Relaxed structures from a DFT study of an adatom of Au on the Se face on free-standing monolayer MoSSe (Janus 2H)

They can include metastable forms and reference structures, such as a clean host or a free molecule. Learned potentials proposed many of the starting structures, and made any amorphous part.

A slab (AuMo36S36Se36, charge +2, net moment 1 μB), relaxed in r2SCAN+rVV10:
109
Lattice="19.4219 0 0 -9.7109 16.8198 0 0 0 19" pbc="T T F"
Au 9.742 14.888 6.916
Se 0 1.88 8.849
Se 6.464 13.077 8.848
Se 3.249 1.885 8.855
Se 6.48 1.873 8.865
Se 9.711 1.87 8.87
Se 12.941 1.873 8.865
Se 16.173 1.884 8.855
Se -1.62 4.677 8.867
Se 1.619 4.677 8.867
Se 4.858 4.678 8.868
Se 8.094 4.671 8.87
Se 11.328 4.671 8.87
Se 14.563 4.678 8.868
Se -3.237 7.476 8.874
Se -0.001 7.478 8.877
Se 3.236 7.476 8.873
Se 6.47 7.469 8.867
Se 9.711 7.467 8.865
Se 12.952 7.47 8.868
Se -4.853 10.275 8.867
Se -1.617 10.277 8.876
Se 1.616 10.277 8.876
Se 4.851 10.275 8.866
Se 8.085 10.26 8.855
Se 11.337 10.259 8.856
Se -6.465 13.077 8.851
Se -3.232 13.08 8.866
Se 0 13.081 8.873
Se 3.231 13.08 8.865
Se 9.711 13.079 8.858
Se -8.089 15.888 8.858
Se -4.836 15.888 8.855
Se -1.612 15.885 8.867
Se 1.611 15.885 8.867
Se 4.837 15.888 8.855
Se 8.089 15.888 8.851
Mo -0.002 0.006 10.535
Mo 3.256 0.012 10.54
Mo 16.167 0.01 10.541
Mo 1.62 2.797 10.548
Mo 17.801 2.797 10.548
Mo 6.48 11.214 10.547
Mo 9.71 11.188 10.541
Mo 12.941 11.215 10.549
Mo -8.086 14.014 10.539
Mo -4.86 14.021 10.548
Mo 4.859 14.021 10.547
Mo 8.086 14.016 10.535
Mo 6.48 0.001 10.555
Mo 9.711 0.004 10.562
Mo 12.942 0.001 10.555
Mo 4.86 2.808 10.556
Mo 8.092 2.803 10.563
Mo 11.33 2.803 10.562
Mo 14.562 2.808 10.556
Mo 0 5.605 10.563
Mo 3.237 5.603 10.562
Mo 6.477 5.604 10.563
Mo 9.711 5.607 10.563
Mo 12.945 5.605 10.563
Mo 16.184 5.603 10.563
Mo -1.623 8.408 10.569
Mo 1.622 8.408 10.569
Mo 4.858 8.411 10.562
Mo 8.09 8.403 10.555
Mo 11.331 8.403 10.556
Mo 14.563 8.411 10.563
Mo -3.238 11.214 10.563
Mo 0 11.217 10.569
Mo 3.238 11.214 10.562
Mo -1.622 14.018 10.562
Mo 1.621 14.019 10.561
S 9.71 13.074 12.049
S -0.001 1.862 12.067
S 3.242 1.865 12.072
S 6.473 1.868 12.078
S 9.711 1.87 12.081
S 12.949 1.868 12.078
S 16.18 1.864 12.071
S -1.619 4.661 12.077
S 1.619 4.662 12.076
S 4.857 4.67 12.08
S 8.094 4.671 12.082
S 11.328 4.671 12.081
S 14.564 4.67 12.081
S -3.242 7.472 12.083
S 0 7.472 12.084
S 3.242 7.473 12.082
S 6.476 7.474 12.08
S 9.711 7.476 12.078
S 12.945 7.474 12.081
S -4.865 10.284 12.077
S -1.622 10.281 12.084
S 1.622 10.281 12.084
S 4.865 10.284 12.076
S 8.097 10.276 12.072
S 11.322 10.276 12.072
S -6.479 13.085 12.069
S -3.246 13.088 12.077
S 0 13.088 12.082
S 3.246 13.088 12.075
S 6.478 13.085 12.064
S -8.086 15.89 12.051
S -4.856 15.892 12.071
S -1.619 15.888 12.08
S 1.619 15.888 12.079
S 4.857 15.891 12.071
S 8.087 15.889 12.052

A slab (AuMo36S36Se36, charge +1), relaxed in r2SCAN+rVV10:
109
Lattice="19.4219 0 0 -9.7109 16.8198 0 0 0 19" pbc="T T F"
Au 9.704 14.947 6.93
Se 0 1.877 8.843
Se 3.247 1.884 8.848
Se 16.174 1.884 8.848
Se 1.619 4.677 8.85
Se 4.852 10.275 8.849
Se 8.085 10.262 8.848
Se 11.337 10.262 8.849
Se -6.467 13.077 8.843
Se 3.232 13.081 8.849
Se 6.466 13.078 8.842
Se -4.838 15.887 8.848
Se 4.836 15.887 8.848
Se 6.48 1.873 8.851
Se 9.71 1.87 8.853
Se 12.941 1.873 8.851
Se -1.621 4.677 8.85
Se 4.858 4.677 8.851
Se 8.093 4.671 8.853
Se 11.328 4.672 8.853
Se 14.562 4.677 8.851
Se -3.237 7.476 8.852
Se -0.001 7.476 8.852
Se 3.236 7.476 8.852
Se 6.471 7.47 8.851
Se 9.711 7.467 8.852
Se 12.95 7.47 8.852
Se -4.853 10.275 8.851
Se -1.618 10.278 8.852
Se 1.617 10.278 8.852
Se -3.233 13.081 8.85
Se -0.001 13.081 8.852
Se 9.711 13.077 8.86
Se -8.088 15.888 8.86
Se -1.614 15.886 8.851
Se 1.612 15.886 8.851
Se 8.088 15.888 8.861
Mo 0 0.006 10.535
Mo 3.259 0.013 10.537
Mo 6.48 0.002 10.542
Mo 9.71 0.002 10.544
Mo 12.941 0.002 10.542
Mo 16.162 0.013 10.537
Mo -1.619 2.801 10.537
Mo 1.618 2.801 10.537
Mo 4.86 2.808 10.542
Mo 8.094 2.804 10.545
Mo 11.327 2.804 10.545
Mo 14.561 2.808 10.542
Mo 0 5.606 10.543
Mo 3.239 5.606 10.542
Mo 6.475 5.606 10.545
Mo 9.71 5.604 10.546
Mo 12.946 5.606 10.545
Mo 16.182 5.606 10.543
Mo -1.619 8.41 10.544
Mo 1.618 8.41 10.544
Mo 4.856 8.408 10.542
Mo 8.09 8.403 10.542
Mo 11.33 8.403 10.543
Mo 14.565 8.408 10.543
Mo -6.476 11.214 10.538
Mo -3.238 11.213 10.543
Mo -0.001 11.213 10.544
Mo 3.237 11.213 10.542
Mo 6.475 11.214 10.536
Mo 9.711 11.187 10.537
Mo -8.088 14.014 10.535
Mo -4.858 14.017 10.537
Mo -1.618 14.019 10.543
Mo 1.617 14.019 10.542
Mo 4.857 14.017 10.536
Mo 8.087 14.013 10.535
S 0 1.869 12.061
S 3.243 1.871 12.064
S 6.476 1.87 12.067
S 9.71 1.869 12.07
S 12.944 1.87 12.067
S 16.177 1.871 12.065
S -1.62 4.669 12.063
S 1.619 4.669 12.063
S 4.857 4.673 12.067
S 8.092 4.672 12.07
S 11.328 4.672 12.07
S 14.564 4.673 12.068
S -3.238 7.475 12.067
S 0 7.474 12.067
S 3.238 7.475 12.066
S 6.473 7.473 12.067
S 9.71 7.472 12.068
S 12.948 7.473 12.068
S -4.859 10.28 12.064
S -1.62 10.279 12.067
S 1.619 10.279 12.067
S 4.858 10.28 12.063
S 8.093 10.271 12.064
S 11.327 10.272 12.065
S -6.474 13.082 12.062
S -3.24 13.084 12.063
S 0 13.083 12.066
S 3.239 13.084 12.063
S 6.473 13.082 12.061
S 9.71 13.071 12.053
S -8.084 15.891 12.053
S -4.851 15.89 12.065
S -1.617 15.886 12.067
S 1.616 15.886 12.067
S 4.849 15.89 12.064
S 8.083 15.891 12.052

A slab (AuMo36S36Se36, charge +1), relaxed in r2SCAN+rVV10:
109
Lattice="19.4219 0 0 -9.7109 16.8198 0 0 0 19" pbc="T T F"
Au 8.068 15.869 6.779
Se 0.013 1.885 9
Se 3.246 1.873 9.002
Se 6.478 1.87 9
Se 9.709 1.871 8.999
Se 12.94 1.874 8.998
Se 16.176 1.886 8.999
Se -1.617 4.676 9
Se 1.624 4.681 8.999
Se 4.859 4.673 8.999
Se 8.094 4.672 9
Se 11.328 4.674 8.999
Se 14.563 4.682 8.998
Se -3.235 7.478 9.001
Se 0.001 7.477 9.001
Se 3.238 7.475 9
Se 6.475 7.472 8.999
Se 9.712 7.472 8.999
Se 12.949 7.476 9
Se -4.852 10.278 9.002
Se -1.617 10.279 9.003
Se 1.618 10.278 9.001
Se 4.851 10.27 8.998
Se 8.094 10.269 9
Se 11.337 10.27 8.999
Se -6.468 13.08 9.001
Se -3.234 13.081 9.001
Se -0.001 13.081 9.001
Se 3.235 13.08 8.999
Se 6.468 13.065 8.999
Se 9.722 13.064 9.001
Se -8.071 15.887 9.001
Se -4.844 15.885 9
Se -1.618 15.885 9
Se 1.609 15.885 8.998
Se 4.837 15.886 8.998
Se 8.094 15.884 9.13
Mo 0.04 0.022 10.695
Mo 3.248 -0.001 10.691
Mo 6.478 0.002 10.693
Mo 9.709 0.003 10.691
Mo 12.94 -0.001 10.688
Mo 16.147 0.023 10.694
Mo -1.617 2.801 10.69
Mo 1.623 2.812 10.691
Mo 4.861 2.806 10.692
Mo 8.094 2.804 10.692
Mo 11.326 2.806 10.69
Mo 14.564 2.812 10.689
Mo -3.238 5.608 10.691
Mo 0.004 5.608 10.692
Mo 3.242 5.608 10.692
Mo 6.476 5.606 10.692
Mo 9.711 5.606 10.692
Mo 12.945 5.608 10.692
Mo -4.855 8.409 10.693
Mo -1.617 8.409 10.694
Mo 1.621 8.409 10.692
Mo 4.857 8.406 10.691
Mo 8.094 8.405 10.691
Mo 11.33 8.406 10.692
Mo -6.473 11.211 10.692
Mo -3.236 11.213 10.694
Mo 0.002 11.214 10.693
Mo 3.239 11.211 10.69
Mo 6.469 11.205 10.689
Mo 9.718 11.205 10.69
Mo -8.092 14.017 10.692
Mo -4.852 14.017 10.692
Mo -1.617 14.017 10.693
Mo 1.618 14.018 10.69
Mo 4.859 14.018 10.688
Mo 8.094 13.972 10.695
S 0.01 1.881 12.221
S 3.243 1.872 12.213
S 6.478 1.871 12.217
S 9.711 1.871 12.216
S 12.944 1.871 12.211
S 16.177 1.88 12.22
S -1.617 4.671 12.212
S 1.623 4.677 12.215
S 4.86 4.673 12.216
S 8.094 4.672 12.215
S 11.328 4.673 12.216
S 14.564 4.676 12.214
S -3.236 7.475 12.216
S 0.002 7.475 12.216
S 3.24 7.475 12.216
S 6.476 7.473 12.216
S 9.711 7.473 12.216
S 12.948 7.475 12.216
S -4.855 10.278 12.217
S -1.617 10.279 12.217
S 1.621 10.279 12.216
S 4.855 10.273 12.214
S 8.093 10.273 12.212
S 11.332 10.273 12.215
S -6.473 13.082 12.213
S -3.235 13.083 12.217
S 0.002 13.083 12.216
S 3.24 13.083 12.21
S 6.469 13.068 12.22
S 9.718 13.068 12.221
S -8.076 15.887 12.221
S -4.848 15.886 12.216
S -1.617 15.887 12.216
S 1.615 15.887 12.213
S 4.842 15.888 12.219
S 8.094 15.886 12.197

A slab (AuMo36S36Se36, charge +1), relaxed in r2SCAN+rVV10:
109
Lattice="19.4219 0 0 -9.7109 16.8198 0 0 0 19" pbc="T T F"
Au 9.684 16.747 6.963
Se 0 1.884 8.838
Se 3.252 1.877 8.816
Se 6.484 1.869 8.816
Se 9.713 1.87 8.819
Se 12.941 1.871 8.819
Se 16.171 1.879 8.82
Se -1.625 4.687 8.816
Se 1.624 4.687 8.814
Se 4.862 4.678 8.814
Se 8.096 4.672 8.816
Se 11.329 4.673 8.818
Se 14.562 4.679 8.819
Se -3.238 7.48 8.819
Se 0 7.479 8.819
Se 3.238 7.48 8.817
Se 6.474 7.474 8.815
Se 9.711 7.472 8.815
Se 12.948 7.475 8.817
Se -4.852 10.275 8.818
Se -1.617 10.28 8.821
Se 1.617 10.28 8.821
Se 4.85 10.275 8.817
Se 8.088 10.27 8.814
Se 11.333 10.27 8.815
Se -6.463 13.068 8.813
Se -3.233 13.081 8.819
Se 0.001 13.082 8.822
Se 3.233 13.081 8.82
Se 6.461 13.067 8.814
Se 9.71 13.064 8.815
Se -8.076 15.877 8.842
Se -4.836 15.883 8.814
Se -1.611 15.885 8.819
Se 1.614 15.885 8.821
Se 4.836 15.884 8.817
Se 8.075 15.877 8.845
Mo 0.001 0.001 10.534
Mo 3.254 0.006 10.502
Mo 6.481 0.001 10.509
Mo 9.712 0.003 10.513
Mo 12.942 0.002 10.512
Mo 16.168 0.008 10.505
Mo 1.631 2.813 10.502
Mo 4.863 2.807 10.505
Mo 8.096 2.805 10.509
Mo 11.328 2.806 10.511
Mo 14.561 2.808 10.51
Mo 17.794 2.813 10.504
Mo -3.24 5.611 10.51
Mo 0.001 5.606 10.508
Mo 3.241 5.61 10.506
Mo 6.478 5.607 10.507
Mo 9.711 5.606 10.509
Mo 12.945 5.608 10.51
Mo -1.619 8.41 10.512
Mo 1.62 8.41 10.511
Mo 4.857 8.408 10.509
Mo 8.093 8.406 10.507
Mo 11.328 8.407 10.508
Mo 14.565 8.409 10.511
Mo -6.473 11.208 10.507
Mo -3.238 11.213 10.511
Mo 0 11.214 10.513
Mo 3.237 11.212 10.512
Mo 6.471 11.206 10.508
Mo 9.71 11.205 10.504
Mo -4.856 14.016 10.507
Mo -1.618 14.018 10.512
Mo 1.618 14.018 10.513
Mo 4.856 14.017 10.509
Mo 8.09 13.998 10.502
Mo 11.331 14 10.501
S 0.002 1.883 12.031
S 3.247 1.874 12.031
S 6.478 1.872 12.031
S 9.711 1.872 12.035
S 12.945 1.873 12.034
S 16.178 1.874 12.034
S -1.622 4.674 12.031
S 1.625 4.674 12.029
S 4.86 4.674 12.03
S 8.094 4.673 12.033
S 11.328 4.674 12.035
S 14.563 4.675 12.034
S -3.239 7.477 12.035
S 0.001 7.474 12.033
S 3.239 7.475 12.032
S 6.476 7.473 12.032
S 9.711 7.474 12.032
S 12.945 7.476 12.034
S -4.857 10.278 12.033
S -1.62 10.279 12.035
S 1.619 10.278 12.035
S 4.856 10.275 12.033
S 8.092 10.273 12.03
S 11.328 10.275 12.029
S -6.476 13.077 12.029
S -3.239 13.083 12.033
S 0 13.083 12.037
S 3.239 13.083 12.034
S 6.475 13.075 12.03
S 9.711 13.071 12.03
S -8.078 15.878 12.028
S -4.85 15.888 12.03
S -1.617 15.887 12.035
S 1.617 15.887 12.037
S 4.851 15.889 12.033
S 8.079 15.878 12.029

A slab (AuMo36S36Se36, net moment 1 μB), relaxed in r2SCAN+rVV10:
109
Lattice="19.4219 0 0 -9.7109 16.8198 0 0 0 19" pbc="T T F"
Au 9.612 14.964 6.84
Se 0.001 1.874 8.93
Se 3.243 1.871 8.942
Se 6.477 1.87 8.945
Se 9.713 1.869 8.945
Se 12.948 1.87 8.947
Se 16.181 1.872 8.944
Se -1.619 4.673 8.941
Se 1.62 4.674 8.941
Se 4.857 4.672 8.942
Se 8.094 4.671 8.944
Se 11.33 4.671 8.945
Se 14.566 4.673 8.944
Se -3.237 7.476 8.942
Se 0 7.476 8.942
Se 3.237 7.475 8.942
Se 6.474 7.473 8.942
Se 9.711 7.473 8.943
Se 12.948 7.474 8.942
Se -4.855 10.278 8.939
Se -1.618 10.279 8.941
Se 1.618 10.279 8.942
Se 4.855 10.278 8.94
Se 8.092 10.273 8.94
Se 11.328 10.274 8.94
Se -6.47 13.081 8.928
Se -3.235 13.083 8.94
Se 0.001 13.083 8.943
Se 3.236 13.083 8.942
Se 6.47 13.08 8.929
Se 9.711 13.075 8.927
Se -8.085 15.891 8.929
Se -4.851 15.889 8.942
Se -1.616 15.887 8.943
Se 1.618 15.886 8.945
Se 4.851 15.889 8.944
Se 8.089 15.889 8.929
Mo 0.001 -0.001 10.616
Mo 3.247 0.005 10.64
Mo 6.477 0 10.635
Mo 9.712 0 10.636
Mo 12.946 0 10.637
Mo 16.175 0.006 10.642
Mo -1.617 2.801 10.629
Mo 1.619 2.802 10.628
Mo 4.858 2.805 10.635
Mo 8.094 2.803 10.635
Mo 11.33 2.804 10.636
Mo 14.567 2.806 10.637
Mo -3.237 5.607 10.633
Mo 0.001 5.607 10.632
Mo 3.238 5.606 10.632
Mo 6.475 5.606 10.634
Mo 9.712 5.606 10.635
Mo 12.949 5.607 10.635
Mo -4.856 8.411 10.632
Mo -1.618 8.41 10.633
Mo 1.619 8.41 10.633
Mo 4.856 8.409 10.632
Mo 8.091 8.408 10.633
Mo 11.331 8.408 10.633
Mo -6.476 11.215 10.626
Mo -3.237 11.214 10.63
Mo 0 11.214 10.633
Mo 3.238 11.213 10.632
Mo 6.476 11.214 10.627
Mo 9.71 11.201 10.639
Mo -8.094 14.018 10.615
Mo -4.857 14.017 10.627
Mo -1.618 14.017 10.633
Mo 1.619 14.017 10.634
Mo 4.858 14.017 10.629
Mo 8.093 14.017 10.615
S 0.002 1.864 12.148
S -6.479 13.085 12.145
S 6.479 13.084 12.147
S 9.711 13.084 12.142
S -8.094 15.884 12.144
S 8.095 15.884 12.144
S 3.238 1.873 12.158
S 6.475 1.869 12.158
S 9.712 1.869 12.159
S 12.949 1.87 12.159
S 16.186 1.873 12.16
S -1.617 4.67 12.154
S 1.618 4.67 12.153
S 4.856 4.674 12.157
S 8.093 4.672 12.158
S 11.33 4.673 12.158
S 14.568 4.675 12.158
S -3.237 7.477 12.155
S 0 7.475 12.155
S 3.237 7.476 12.155
S 6.473 7.475 12.157
S 9.711 7.475 12.156
S 12.949 7.476 12.157
S -4.858 10.282 12.152
S -1.62 10.28 12.155
S 1.619 10.279 12.155
S 4.858 10.28 12.153
S 8.089 10.277 12.157
S 11.332 10.278 12.156
S -3.24 13.083 12.153
S 0 13.082 12.156
S 3.241 13.082 12.154
S -4.852 15.883 12.157
S -1.617 15.884 12.158
S 1.618 15.884 12.159
S 4.853 15.883 12.16

A slab (AuMo36S36Se36, net moment 1 μB), relaxed in r2SCAN+rVV10:
109
Lattice="19.4219 0 0 -9.7109 16.8198 0 0 0 19" pbc="T T F"
Au 9.39 15.164 6.819
Se 0.001 1.872 8.952
Se 3.242 1.87 8.964
Se 6.476 1.87 8.967
Se 9.71 1.87 8.968
Se 12.945 1.871 8.968
Se 16.178 1.873 8.963
Se -1.62 4.672 8.961
Se 1.62 4.673 8.961
Se 4.857 4.672 8.965
Se 8.093 4.672 8.967
Se 11.328 4.672 8.967
Se 14.564 4.673 8.965
Se -3.237 7.475 8.962
Se 0 7.475 8.961
Se 3.238 7.475 8.962
Se 6.475 7.474 8.964
Se 9.711 7.473 8.967
Se 12.947 7.474 8.965
Se -4.855 10.277 8.961
Se -1.618 10.278 8.961
Se 1.619 10.279 8.961
Se 4.855 10.277 8.961
Se 8.094 10.274 8.963
Se 11.329 10.274 8.963
Se -6.47 13.08 8.952
Se -3.236 13.082 8.961
Se 0 13.083 8.962
Se 3.236 13.083 8.961
Se 6.472 13.079 8.952
Se 9.712 13.071 8.951
Se -8.083 15.89 8.951
Se -4.851 15.888 8.964
Se -1.618 15.887 8.965
Se 1.616 15.887 8.965
Se 4.848 15.889 8.963
Se 8.094 15.884 8.959
Mo 0.005 0 10.64
Mo -1.618 2.8 10.649
Mo 1.618 2.802 10.65
Mo -6.475 11.214 10.649
Mo 6.475 11.214 10.649
Mo -8.094 14.017 10.637
Mo -4.856 14.017 10.65
Mo 4.858 14.018 10.649
Mo 8.095 14.012 10.64
Mo 3.245 0.003 10.661
Mo 6.476 0 10.657
Mo 9.71 0 10.657
Mo 12.944 0 10.657
Mo 16.171 0.008 10.662
Mo 4.856 2.805 10.657
Mo 8.092 2.804 10.659
Mo 11.328 2.804 10.659
Mo 14.564 2.807 10.657
Mo -3.237 5.606 10.653
Mo 0 5.606 10.651
Mo 3.237 5.606 10.653
Mo 6.474 5.607 10.657
Mo 9.711 5.606 10.658
Mo 12.948 5.607 10.657
Mo -4.855 8.41 10.653
Mo -1.618 8.409 10.652
Mo 1.619 8.41 10.652
Mo 4.856 8.41 10.653
Mo 8.091 8.408 10.656
Mo 11.33 8.408 10.656
Mo -3.237 11.213 10.651
Mo 0 11.213 10.652
Mo 3.237 11.213 10.651
Mo 9.712 11.205 10.66
Mo -1.618 14.016 10.654
Mo 1.618 14.017 10.653
S 0.001 1.865 12.169
S 3.236 1.872 12.179
S 6.473 1.869 12.181
S 9.71 1.868 12.181
S 12.947 1.869 12.18
S 16.184 1.873 12.18
S -1.617 4.669 12.173
S 1.617 4.67 12.174
S 4.854 4.674 12.179
S 8.091 4.673 12.181
S 11.329 4.673 12.181
S 14.567 4.675 12.179
S -3.236 7.476 12.176
S 0 7.475 12.174
S 3.236 7.476 12.176
S 6.472 7.476 12.179
S 9.711 7.476 12.18
S 12.95 7.476 12.179
S -4.856 10.281 12.174
S -1.618 10.278 12.174
S 1.619 10.279 12.174
S 4.856 10.28 12.174
S 8.09 10.278 12.178
S 11.333 10.278 12.179
S -6.479 13.085 12.168
S -3.239 13.081 12.174
S 0 13.081 12.176
S 3.24 13.082 12.173
S 6.478 13.083 12.169
S 9.713 13.083 12.168
S -8.093 15.883 12.168
S -4.853 15.882 12.179
S -1.618 15.883 12.179
S 1.617 15.883 12.179
S 4.851 15.884 12.18
S 8.094 15.884 12.163

A slab (AuMo36S36Se36, charge +1), relaxed in HSE06:
109
Lattice="19.289 0 0 -9.6445 16.7047 0 0 0 19" pbc="T T F"
Au 9.642 14.832 6.908
Se 0 1.867 8.881
Se 3.225 1.873 8.881
Se 6.436 1.86 8.885
Se 9.644 1.857 8.887
Se 12.853 1.86 8.885
Se 16.064 1.873 8.881
Se -1.608 4.646 8.888
Se 1.609 4.646 8.888
Se 4.825 4.646 8.887
Se 8.038 4.64 8.887
Se 11.251 4.64 8.887
Se 14.464 4.646 8.886
Se -3.213 7.425 8.89
Se 0 7.426 8.892
Se 3.213 7.425 8.89
Se 6.426 7.419 8.887
Se 9.644 7.416 8.885
Se 12.863 7.419 8.886
Se -4.818 10.205 8.888
Se -1.606 10.208 8.892
Se 1.606 10.208 8.892
Se 4.818 10.205 8.888
Se 8.027 10.191 8.882
Se 11.261 10.191 8.881
Se -6.42 12.987 8.882
Se -3.209 12.99 8.887
Se 0 12.991 8.89
Se 3.209 12.99 8.888
Se 6.42 12.987 8.882
Se 9.644 12.991 8.896
Se -8.035 15.778 8.895
Se -4.803 15.777 8.881
Se -1.601 15.776 8.887
Se 1.601 15.776 8.887
Se 4.803 15.777 8.882
Se 8.036 15.777 8.895
Mo 0 0.007 10.563
Mo 3.235 0.012 10.559
Mo 6.436 0.002 10.568
Mo 9.644 0.002 10.572
Mo 12.853 0.002 10.568
Mo 16.054 0.011 10.558
Mo -1.608 2.783 10.565
Mo 1.608 2.783 10.566
Mo 4.827 2.789 10.568
Mo 8.039 2.785 10.571
Mo 11.25 2.785 10.571
Mo 14.462 2.788 10.568
Mo 0 5.567 10.573
Mo 3.217 5.568 10.572
Mo 6.431 5.567 10.572
Mo 9.645 5.566 10.571
Mo 12.858 5.567 10.571
Mo 16.072 5.568 10.572
Mo 8.036 8.346 10.568
Mo 11.253 8.346 10.568
Mo -1.608 8.352 10.576
Mo 1.608 8.352 10.576
Mo 4.823 8.351 10.572
Mo 14.466 8.351 10.572
Mo -6.431 11.136 10.565
Mo -3.215 11.137 10.573
Mo 0 11.137 10.576
Mo 3.216 11.137 10.574
Mo 6.431 11.136 10.566
Mo 9.644 11.112 10.559
Mo -8.031 13.918 10.563
Mo -4.823 13.922 10.565
Mo -1.607 13.922 10.572
Mo 1.606 13.922 10.572
Mo 4.823 13.922 10.566
Mo 8.031 13.918 10.564
S 0 1.857 12.083
S 3.223 1.856 12.083
S 6.432 1.857 12.086
S 9.644 1.857 12.089
S 12.857 1.858 12.086
S 16.066 1.856 12.082
S -1.609 4.636 12.086
S 1.609 4.637 12.086
S 4.825 4.64 12.088
S 8.038 4.639 12.089
S 11.251 4.639 12.089
S 14.464 4.64 12.088
S -3.217 7.423 12.09
S 0 7.423 12.091
S 3.217 7.423 12.09
S 6.431 7.422 12.088
S 9.645 7.421 12.086
S 12.858 7.422 12.088
S -4.826 10.209 12.086
S -1.609 10.209 12.091
S 1.609 10.209 12.092
S 4.826 10.209 12.087
S 8.041 10.201 12.083
S 11.248 10.201 12.083
S -6.429 12.992 12.083
S -3.217 12.996 12.086
S 0 12.995 12.09
S 3.217 12.996 12.087
S 6.429 12.992 12.083
S 9.645 12.98 12.071
S -8.026 15.783 12.071
S -4.818 15.783 12.082
S -1.606 15.778 12.088
S 1.606 15.779 12.088
S 4.819 15.784 12.083
S 8.026 15.783 12.071

A slab (AuMo36S36Se36, charge +1), relaxed in HSE06:
109
Lattice="19.289 0 0 -9.6445 16.7047 0 0 0 19" pbc="T T F"
Au 8.034 15.779 6.761
Se 0.012 1.876 9.031
Se 3.225 1.862 9.035
Se 6.433 1.858 9.037
Se 9.641 1.858 9.037
Se 12.849 1.862 9.035
Se 16.062 1.876 9.031
Se -1.608 4.647 9.035
Se 4.826 4.642 9.037
Se 8.037 4.64 9.039
Se 11.248 4.642 9.037
Se 1.613 4.651 9.034
Se 14.461 4.651 9.035
Se -3.215 7.427 9.038
Se 0 7.427 9.038
Se 3.215 7.424 9.037
Se 6.43 7.42 9.037
Se 9.645 7.42 9.037
Se 12.859 7.424 9.038
Se -4.82 10.207 9.038
Se -1.607 10.208 9.04
Se 1.605 10.207 9.038
Se 4.815 10.198 9.034
Se 8.037 10.196 9.035
Se 11.259 10.198 9.035
Se -6.424 12.989 9.036
Se -3.212 12.991 9.038
Se -0.002 12.991 9.038
Se 3.209 12.989 9.035
Se 6.419 12.972 9.031
Se 9.656 12.971 9.031
Se -8.013 15.777 9.031
Se -4.81 15.775 9.035
Se -1.608 15.776 9.038
Se 1.595 15.776 9.034
Se 4.799 15.777 9.031
Se 8.037 15.776 9.137
Mo 0.037 0.021 10.711
Mo 3.225 -0.001 10.715
Mo 6.432 0.002 10.721
Mo 9.642 0.002 10.721
Mo 12.849 -0.001 10.715
Mo 16.038 0.021 10.712
Mo -1.607 2.782 10.714
Mo 1.612 2.793 10.716
Mo 4.826 2.786 10.72
Mo 8.037 2.785 10.722
Mo 11.248 2.786 10.72
Mo 14.462 2.793 10.716
Mo 0.002 5.569 10.719
Mo 3.218 5.569 10.721
Mo 6.431 5.567 10.722
Mo 9.644 5.567 10.722
Mo 12.856 5.569 10.721
Mo 16.072 5.569 10.719
Mo 4.823 8.349 10.721
Mo 8.037 8.347 10.72
Mo 11.252 8.349 10.721
Mo -4.823 8.352 10.722
Mo -1.607 8.352 10.722
Mo 1.608 8.352 10.721
Mo -6.43 11.134 10.719
Mo -3.215 11.136 10.722
Mo 0.001 11.136 10.722
Mo 3.215 11.134 10.719
Mo 6.424 11.128 10.716
Mo 9.65 11.128 10.716
Mo -8.039 13.921 10.714
Mo -4.82 13.922 10.719
Mo -1.607 13.921 10.722
Mo 1.605 13.922 10.719
Mo 4.824 13.921 10.714
Mo 8.037 13.878 10.713
S 0.009 1.864 12.235
S 3.218 1.858 12.233
S 6.431 1.857 12.239
S 9.643 1.857 12.239
S 12.856 1.858 12.232
S 16.065 1.864 12.235
S -1.607 4.637 12.232
S 1.611 4.643 12.236
S 4.824 4.64 12.239
S 8.037 4.64 12.239
S 11.25 4.64 12.239
S 14.464 4.643 12.236
S -3.215 7.423 12.238
S 0.001 7.423 12.238
S 3.216 7.424 12.238
S 6.43 7.422 12.239
S 9.644 7.422 12.239
S 12.859 7.423 12.239
S -4.823 10.208 12.238
S -1.607 10.208 12.238
S 1.609 10.208 12.238
S 4.821 10.204 12.236
S 8.037 10.204 12.233
S 11.253 10.204 12.236
S -6.432 12.994 12.232
S -3.215 12.993 12.238
S 0.001 12.993 12.238
S 3.217 12.994 12.232
S 6.426 12.981 12.235
S 9.648 12.981 12.236
S -8.025 15.78 12.235
S -4.818 15.777 12.236
S -1.607 15.777 12.238
S 1.603 15.778 12.236
S 4.81 15.779 12.235
S 8.037 15.777 12.203
